Relaxed surfaces of Pt3Ag2Au4 (C2/m)

Miller indices refer to the conventional cell with roughly a = 4.9 Å, b = 8.5 Å, c = 7.1 Å, beta = 90.0°. A slab's termination, or an adsorbate's site, needn't be the most stable one. Unless it was free, the lattice is the bulk crystal's, which may come from another functional.

A (13-1) slab (8 Ag, 16 Au and 12 Pt atoms), relaxed in r2SCAN:
36
Lattice="8.5372 0 0 4.1721 7.4747 0 0 0 21.4123" pbc="T T F"
Ag 1.391 0.951 7.024
Au 7.086 0.96 7.048
Au 4.248 0.957 7.053
Ag 2.774 3.522 7.065
Au 5.62 3.527 7.084
Au 8.451 3.537 7.098
Pt 4.161 5.994 7.395
Pt 7.018 5.99 7.377
Pt 9.851 6.019 7.376
Au 2.816 1.72 9.429
Ag 5.664 1.718 9.444
Au 8.505 1.72 9.44
Au 9.892 4.215 9.549
Au 4.205 4.206 9.571
Ag 7.045 4.209 9.583
Pt 5.602 6.727 9.595
Pt 8.429 6.725 9.614
Pt 11.282 6.726 9.605
Ag 1.393 2.473 11.829
Au 4.233 2.476 11.842
Pt 4.181 7.431 11.798
Pt 7.008 7.429 11.817
Pt 9.866 7.43 11.807
Au 7.083 2.467 11.863
Ag 2.774 4.964 11.968
Au 5.623 4.962 11.983
Au 8.471 4.962 11.972
Pt 1.42 0.692 14.035
Pt 4.277 0.688 14.017
Pt 7.124 0.663 14.036
Au 8.524 3.145 14.314
Au 2.818 3.155 14.329
Ag 5.664 3.159 14.348
Au 4.19 5.725 14.359
Ag 7.048 5.731 14.388
Au 9.89 5.722 14.365

A (13-1) slab with O added as an adsorbate (8 Ag, 16 Au, 1 O and 12 Pt atoms), relaxed in r2SCAN with the first 18 atoms held:
37
Lattice="8.5372 0 0 4.1721 7.4747 0 0 0 21.4123" pbc="T T F"
Ag 1.391 0.951 5.774
Au 4.248 0.957 5.803
Au 7.086 0.96 5.798
Ag 2.774 3.522 5.815
Au 5.62 3.527 5.834
Au 8.451 3.537 5.848
Pt 4.161 5.994 6.145
Pt 7.018 5.99 6.127
Pt 9.851 6.019 6.126
Au 2.816 1.72 8.179
Ag 5.664 1.718 8.194
Au 8.505 1.72 8.19
Au 4.205 4.206 8.321
Ag 7.045 4.209 8.333
Au 9.892 4.215 8.299
Pt 5.602 6.727 8.345
Pt 8.429 6.725 8.364
Pt 11.282 6.726 8.355
Ag 1.4 2.49 10.544
Pt 9.866 7.454 10.544
Pt 2.888 0.002 10.579
Pt 8.508 0 10.562
Au 4.255 2.51 10.591
Au 7.075 2.499 10.622
Ag 2.788 4.983 10.693
Au 5.633 5.018 10.713
Au 8.471 4.982 10.697
Pt 1.43 0.73 12.738
Pt 7.216 0.731 12.845
Pt 4.209 0.767 12.815
Au 8.549 3.218 13.032
Au 2.81 3.224 13.067
Ag 5.654 3.389 13.119
Au 9.912 5.708 13.073
Au 4.198 5.79 13.081
Ag 7.079 5.799 13.108
O 5.706 1.295 14.021

A (13-1) slab with O added as an adsorbate (8 Ag, 16 Au, 1 O and 12 Pt atoms), relaxed in r2SCAN with the first 18 atoms held:
37
Lattice="8.5372 0 0 4.1721 7.4747 0 0 0 21.4123" pbc="T T F"
Ag 1.391 0.951 5.774
Au 4.248 0.957 5.803
Au 7.086 0.96 5.798
Ag 2.774 3.522 5.815
Au 5.62 3.527 5.834
Au 8.451 3.537 5.848
Pt 4.161 5.994 6.145
Pt 7.018 5.99 6.127
Pt 9.851 6.019 6.126
Au 2.816 1.72 8.179
Ag 5.664 1.718 8.194
Au 8.505 1.72 8.19
Au 4.205 4.206 8.321
Ag 7.045 4.209 8.333
Au 9.892 4.215 8.299
Pt 5.602 6.727 8.345
Pt 8.429 6.725 8.364
Pt 11.282 6.726 8.355
Ag 1.413 2.494 10.602
Au 4.225 2.49 10.613
Au 7.087 2.494 10.581
Pt 4.211 7.46 10.55
Pt 7.012 7.457 10.554
Pt 9.839 7.456 10.554
Au 5.616 4.979 10.706
Au 8.477 4.979 10.693
Ag 11.315 4.987 10.713
Pt 7.12 0.696 12.722
Pt 1.308 0.715 12.835
Pt 4.392 0.704 12.816
Au 8.496 3.211 13.029
Ag 5.647 3.227 13.06
Ag 7.048 5.749 13.081
Au 4.191 5.786 13.093
Au 9.884 5.773 13.11
Au 2.793 3.437 13.274
O 2.86 1.324 13.947

A (13-1) slab with OH added as an adsorbate (8 Ag, 16 Au, 1 H, 1 O and 12 Pt atoms), relaxed in r2SCAN with the first 18 atoms held:
38
Lattice="8.5372 0 0 4.1721 7.4747 0 0 0 21.4123" pbc="T T F"
Ag 1.391 0.951 5.774
Au 4.248 0.957 5.803
Au 7.086 0.96 5.798
Ag 2.774 3.522 5.815
Au 5.62 3.527 5.834
Au 8.451 3.537 5.848
Pt 4.161 5.994 6.145
Pt 7.018 5.99 6.127
Pt 9.851 6.019 6.126
Au 2.816 1.72 8.179
Ag 5.664 1.718 8.194
Au 8.505 1.72 8.19
Au 4.205 4.206 8.321
Ag 7.045 4.209 8.333
Au 9.892 4.215 8.299
Pt 5.602 6.727 8.345
Pt 8.429 6.725 8.364
Pt 11.282 6.726 8.355
Pt 9.866 7.43 10.535
Ag 1.401 2.453 10.55
Au 4.254 2.488 10.585
Au 7.075 2.478 10.609
Pt 7.073 7.459 10.597
Pt 12.664 7.455 10.58
Au 8.467 4.947 10.695
Ag 2.788 4.953 10.695
Au 5.627 5.018 10.7
Pt 4.244 0.641 12.787
Pt 7.174 0.614 12.799
Pt 1.425 0.659 12.772
Au 8.54 3.118 13.033
Ag 5.661 3.288 13.03
Au 2.819 3.123 13.062
Au 9.902 5.608 13.072
Au 4.195 5.692 13.122
Ag 7.065 5.708 13.134
O 5.701 1.133 14.326
H 5.695 0.468 15.024

A (13-1) slab with OH added as an adsorbate (8 Ag, 16 Au, 1 H, 1 O and 12 Pt atoms), relaxed in r2SCAN with the first 18 atoms held:
38
Lattice="8.5372 0 0 4.1721 7.4747 0 0 0 21.4123" pbc="T T F"
Ag 1.391 0.951 5.774
Au 4.248 0.957 5.803
Au 7.086 0.96 5.798
Ag 2.774 3.522 5.815
Au 5.62 3.527 5.834
Au 8.451 3.537 5.848
Pt 4.161 5.994 6.145
Pt 7.018 5.99 6.127
Pt 9.851 6.019 6.126
Au 2.816 1.72 8.179
Ag 5.664 1.718 8.194
Au 8.505 1.72 8.19
Au 4.205 4.206 8.321
Ag 7.045 4.209 8.333
Au 9.892 4.215 8.299
Pt 5.602 6.727 8.345
Pt 8.429 6.725 8.364
Pt 11.282 6.726 8.355
Pt 7.014 7.418 10.545
Au 7.09 2.447 10.594
Ag 1.405 2.466 10.574
Au 4.23 2.459 10.592
Pt 4.245 7.454 10.574
Pt 9.809 7.453 10.58
Au 5.618 4.935 10.721
Au 8.475 4.94 10.709
Ag 11.312 5.018 10.676
Pt 1.397 0.544 12.828
Pt 4.304 0.531 12.815
Pt 7.129 0.563 12.768
Au 2.8 3.214 12.972
Ag 5.64 3.032 13.079
Au 8.522 3.029 13.066
Ag 7.05 5.505 13.121
Au 4.192 5.631 13.131
Au 9.885 5.623 13.153
O 2.853 0.51 14.427
H 2.852 1.361 14.885

A (13-1) slab with OH added as an adsorbate (8 Ag, 16 Au, 1 H, 1 O and 12 Pt atoms), relaxed in r2SCAN with the first 18 atoms held:
38
Lattice="8.5372 0 0 4.1721 7.4747 0 0 0 21.4123" pbc="T T F"
Ag 1.391 0.951 5.774
Au 4.248 0.957 5.803
Au 7.086 0.96 5.798
Ag 2.774 3.522 5.815
Au 5.62 3.527 5.834
Au 8.451 3.537 5.848
Pt 4.161 5.994 6.145
Pt 7.018 5.99 6.127
Pt 9.851 6.019 6.126
Au 2.816 1.72 8.179
Ag 5.664 1.718 8.194
Au 8.505 1.72 8.19
Au 4.205 4.206 8.321
Ag 7.045 4.209 8.333
Au 9.892 4.215 8.299
Pt 5.602 6.727 8.345
Pt 8.429 6.725 8.364
Pt 11.282 6.726 8.355
Ag 1.403 2.471 10.547
Pt 4.196 7.442 10.527
Pt 9.859 7.452 10.548
Au 4.25 2.496 10.595
Au 7.08 2.487 10.606
Pt 7.074 7.449 10.598
Ag 2.786 4.985 10.694
Au 5.632 4.981 10.73
Au 8.477 4.963 10.7
Pt 7.203 0.641 12.736
Pt 1.426 0.684 12.761
Pt 4.243 0.676 12.804
Au 2.778 3.202 13.013
Au 8.529 3.154 13.037
Ag 5.681 3.21 13.142
Au 4.207 5.713 13.113
Ag 7.059 5.706 13.129
Au 9.907 5.72 13.094
O 4.896 1.448 14.593
H 5.496 0.818 15.012
